Relaxed point defects in KN3O4 (P21/c)

Each is one defect in a periodic cell, named by the atoms that it adds and removes. Nearby atoms may have rearranged, and its site needn't be the most stable one. Unless it was free, the lattice is the bulk crystal's, which may come from another functional.

O in place of one K atom (K11N36O49, charge +1, atomic moments summing to 1.7 μB), loosely relaxed in r2SCAN:
96
Lattice="7.5784 0 7.1153 6.6291 -9.0673 -0.0264 5.6798 9.0673 -7.168" pbc="T T T"
N 8.528 3.217 -6.231
O 11.62 1.792 -6.087
O 11.542 2.945 -5.742
O 5.909 7.558 -5.624
N 6.606 4.241 -5.514
O 9.548 -0.259 -5.32
O 9.028 3.222 -5.098
O 7.215 4.996 -4.745
K 10.198 5.967 -4.748
N 13.032 -1.386 -4.525
N 7.708 8.007 -4.253
O 6.56 1.832 -3.747
O 13.182 1.819 -3.693
O 12.401 -1.666 -3.483
N 4.675 1.104 -2.942
N 11.255 1.174 -2.892
N 5.967 1.444 -2.718
N 12.565 1.455 -2.676
O 11.434 4.291 -2.573
K 2.064 3.11 -2.494
O 4.865 4.221 -2.473
K 8.691 3.16 -2.395
N 17.293 0.396 -2.08
O 16.05 0.495 -2.085
O 9.594 6.021 -2.055
O 9.643 -3.111 -1.996
N 4.091 0.354 -1.952
O 9.433 0.379 -2.01
N 10.677 0.378 -1.941
N 5.472 4.924 -1.655
N 12.049 4.956 -1.724
O 13.113 1.447 -1.551
O 6.516 1.465 -1.597
O 6.71 4.995 -1.595
O 13.291 4.964 -1.637
O 6.688 -4.254 -1.467
O 17.902 -0.397 -1.359
K 7.475 -1.429 -1.178
K 14.073 -1.329 -1.214
O 11.303 -0.347 -1.151
O 4.722 -0.333 -1.134
N 10.185 -3.171 -0.875
N 10.156 5.999 -0.941
N 11.483 -3.454 -0.656
N 11.453 5.681 -0.726
N 4.841 -3.449 -0.634
O 3.892 2.732 -0.151
O 10.356 2.732 -0.173
O 16.749 2.905 -0.133
O 2.939 -2.72 0.136
O 9.563 6.366 0.098
O 9.557 -2.896 0.18
N 8.455 -5.771 0.565
N 8.444 3.41 0.614
N 14.789 3.47 0.645
N 9.923 -5.994 0.828
N 9.738 3.082 0.856
O 15.205 0.4 1.008
O 2.019 0.333 1.084
O 8.644 0.278 1.062
K 6.01 1.288 1.113
K 12.454 1.364 1.134
N 7.924 -5.033 1.401
O 13.223 -4.94 1.481
O 6.803 -1.483 1.509
O 13.484 -1.441 1.512
N 7.836 4.146 1.598
O 12.943 4.176 1.558
N 15.891 -0.28 1.786
N 9.264 -0.425 1.873
N 2.629 -0.324 1.936
O 10.372 -5.871 1.957
O 10.505 -0.432 1.957
O 3.875 -0.302 2.047
O 10.26 3.039 1.985
O 8.257 -4.363 2.351
O 15.076 -4.237 2.405
K 11.37 -3.073 2.417
K 17.774 -3 2.375
N 7.37 -1.498 2.623
N 14.07 -1.417 2.613
N 8.673 -1.199 2.843
N 15.354 -1.048 2.802
O 7.507 1.81 3.36
O 6.78 -1.892 3.651
O 13.514 -1.82 3.661
N 12.208 -7.896 4.118
N 6.888 1.44 4.386
O 12.415 -4.856 4.652
K 9.603 -5.872 4.762
O 10.611 -3.066 5.099
O 10.426 0.366 5.099
O 14.054 -7.653 5.477
N 13.028 -4.21 5.512
K 8.356 -1.307 5.996
N 11.133 -3.098 6.23

O in place of one K atom (K11N36O49, charge +2, atomic moments summing to 0.8 μB), loosely relaxed in r2SCAN:
96
Lattice="7.5784 0 7.1153 6.6291 -9.0673 -0.0264 5.6798 9.0673 -7.168" pbc="T T T"
N 8.767 3.203 -6.198
N 6.786 4.198 -5.584
O 5.929 7.54 -5.615
O 11.779 3.326 -5.394
O 9.578 -0.337 -5.323
O 11.933 2.128 -5.317
O 9.243 3.31 -5.053
O 7.329 4.965 -4.778
K 10.118 6.112 -4.742
N 13.059 -1.396 -4.522
N 7.728 8.042 -4.264
O 6.534 1.815 -3.758
O 12.998 1.834 -3.79
O 12.443 -1.691 -3.473
N 4.626 1.119 -2.965
N 11.123 1.043 -2.948
N 12.361 1.349 -2.74
N 5.92 1.449 -2.733
O 11.416 4.186 -2.651
O 4.807 4.224 -2.527
K 8.615 3.202 -2.41
O 9.628 5.944 -2.07
O 9.611 -3.069 -2.034
N 4.042 0.374 -1.974
O 16.026 0.431 -1.992
N 17.271 0.351 -2.014
N 10.529 0.307 -1.888
O 9.304 0.373 -1.937
O 13.328 4.847 -1.821
N 12.083 4.859 -1.843
O 13.063 1.299 -1.723
N 5.422 4.91 -1.699
O 6.452 1.484 -1.606
O 6.66 4.968 -1.633
O 6.697 -4.279 -1.409
O 11.271 8.608 -1.308
K 14.119 -1.455 -1.207
O 4.668 -0.331 -1.168
K 7.375 -1.475 -1.14
O 11.186 -0.38 -1.113
N 10.237 5.922 -0.982
N 10.144 -3.176 -0.912
N 11.548 5.604 -0.833
N 11.439 -3.478 -0.693
N 4.854 -3.437 -0.628
O 10.406 -6.259 -0.218
O 10.338 2.714 -0.228
O 17.024 2.814 -0.05
O 9.505 -2.925 0.143
O 2.947 -2.68 0.103
O 9.689 6.285 0.08
N 8.342 -5.838 0.644
N 8.441 3.413 0.585
N 15.038 3.428 0.616
N 9.836 -5.945 0.804
N 9.738 3.088 0.806
O 15.253 0.389 1.03
O 8.626 0.343 1.094
O 1.952 0.392 1.093
K 5.997 1.359 1.099
K 12.469 1.372 1.129
N 7.832 -5.037 1.424
O 13.13 4.112 1.404
O 13.236 -4.927 1.473
O 6.767 -1.394 1.536
O 13.512 -1.446 1.508
N 7.85 4.156 1.577
N 15.919 -0.321 1.8
O 10.303 -5.807 1.921
N 9.245 -0.382 1.885
O 10.488 -0.409 1.949
N 2.603 -0.252 1.926
O 10.292 3.068 1.92
O 3.848 -0.175 2.019
O 8.105 -4.169 2.199
O 15.1 -4.227 2.376
K 11.343 -3.052 2.376
K 11.258 5.948 2.364
N 7.348 -1.441 2.641
N 14.084 -1.427 2.617
N 15.372 -1.072 2.817
N 8.655 -1.159 2.852
O 7.454 1.81 3.429
O 6.758 -1.858 3.662
O 13.497 -1.816 3.65
N 12.156 -7.896 4.208
N 13.472 -7.619 4.434
K 9.615 3.144 4.549
O 12.44 -4.873 4.673
K 9.724 -5.938 4.857
O 10.627 -3.091 5.082
O 10.377 0.408 5.094
O 14.012 -7.634 5.547
N 13.038 -4.224 5.539
K 8.341 -1.338 5.994
N 11.145 -3.089 6.214

O in place of one N atom (K12N35O49, charge -1), loosely relaxed in r2SCAN:
96
Lattice="7.5784 0 7.1153 6.6291 -9.0673 -0.0264 5.6798 9.0673 -7.168" pbc="T T T"
N 8.759 3.08 -6.294
K 11.564 1.398 -6.009
O 5.849 7.64 -5.672
N 6.875 4.156 -5.529
O 9.461 -0.292 -5.27
O 9.311 3.068 -5.176
O 7.509 4.846 -4.723
K 10.223 5.924 -4.745
N 6.457 7.564 -4.581
N 7.762 7.878 -4.394
O 13.408 1.735 -3.896
O 6.531 1.736 -3.784
O 12.547 -1.966 -3.584
O 11.329 1.684 -3.264
N 4.629 1.092 -2.955
N 12.539 1.795 -2.966
N 5.935 1.378 -2.747
O 11.466 4.429 -2.583
O 4.86 4.045 -2.486
K 8.898 2.701 -2.412
K 2.052 3.074 -2.38
O 16.025 0.377 -2.08
O 9.606 -3.347 -2.038
N 4.04 0.334 -1.977
N 17.264 0.362 -1.992
O 9.611 6.102 -2.029
N 10.508 -0.53 -1.809
O 12.907 1.96 -1.774
N 5.47 4.744 -1.665
N 12.064 5.045 -1.694
O 6.636 -4.235 -1.556
O 6.49 1.38 -1.628
O 6.709 4.773 -1.575
O 13.305 5.049 -1.583
O 9.471 0.132 -1.52
K 13.991 -1.422 -1.28
K 7.406 -1.509 -1.224
O 4.661 -0.378 -1.176
O 17.885 -0.349 -1.192
O 11.463 -0.417 -0.991
N 10.183 -3.276 -0.933
N 10.14 6.028 -0.904
N 11.479 -3.574 -0.71
N 4.813 -3.432 -0.673
N 11.437 5.715 -0.672
O 16.942 2.696 -0.208
O 10.314 -6.398 -0.145
O 10.294 2.957 -0.091
O 9.596 -2.825 0.08
O 2.923 -2.7 0.116
O 9.52 6.339 0.14
N 15.047 3.406 0.591
N 8.431 -5.67 0.654
N 8.366 3.47 0.772
N 9.728 -5.978 0.881
K 12.384 1.421 0.907
O 2.019 0.288 0.996
O 15.145 0.334 0.956
N 9.691 3.246 0.961
K 5.89 1.445 1.114
O 8.61 0.507 1.261
O 6.595 -4.887 1.521
O 13.371 -1.468 1.463
O 6.812 -1.367 1.497
O 13.212 4.148 1.515
N 7.835 -4.894 1.619
O 13.166 -4.869 1.65
N 14.411 -4.842 1.719
N 2.651 -0.381 1.825
N 15.798 -0.327 1.776
O 3.893 -0.335 1.925
O 10.297 -5.936 1.989
N 9.228 -0.282 1.981
O 10.469 -0.333 2.05
O 10.26 3.219 2.072
O 8.45 -4.194 2.434
K 11.171 -3.085 2.36
K 17.828 -3.024 2.399
O 15.03 -4.13 2.526
N 7.328 -1.399 2.635
N 13.939 -1.428 2.571
N 15.233 -1.087 2.772
N 8.617 -1.113 2.901
O 7.448 1.862 3.455
O 6.689 -1.795 3.639
O 13.362 -1.798 3.62
N 12.186 -7.934 4.206
N 13.475 -7.617 4.445
K 9.6 -5.895 4.709
O 12.341 -4.896 4.657
O 10.566 -3.069 5.082
O 10.374 0.356 5.069
N 12.974 -4.212 5.47
O 14.026 -7.638 5.567
K 8.364 -1.348 5.921
N 11.105 -3.09 6.207
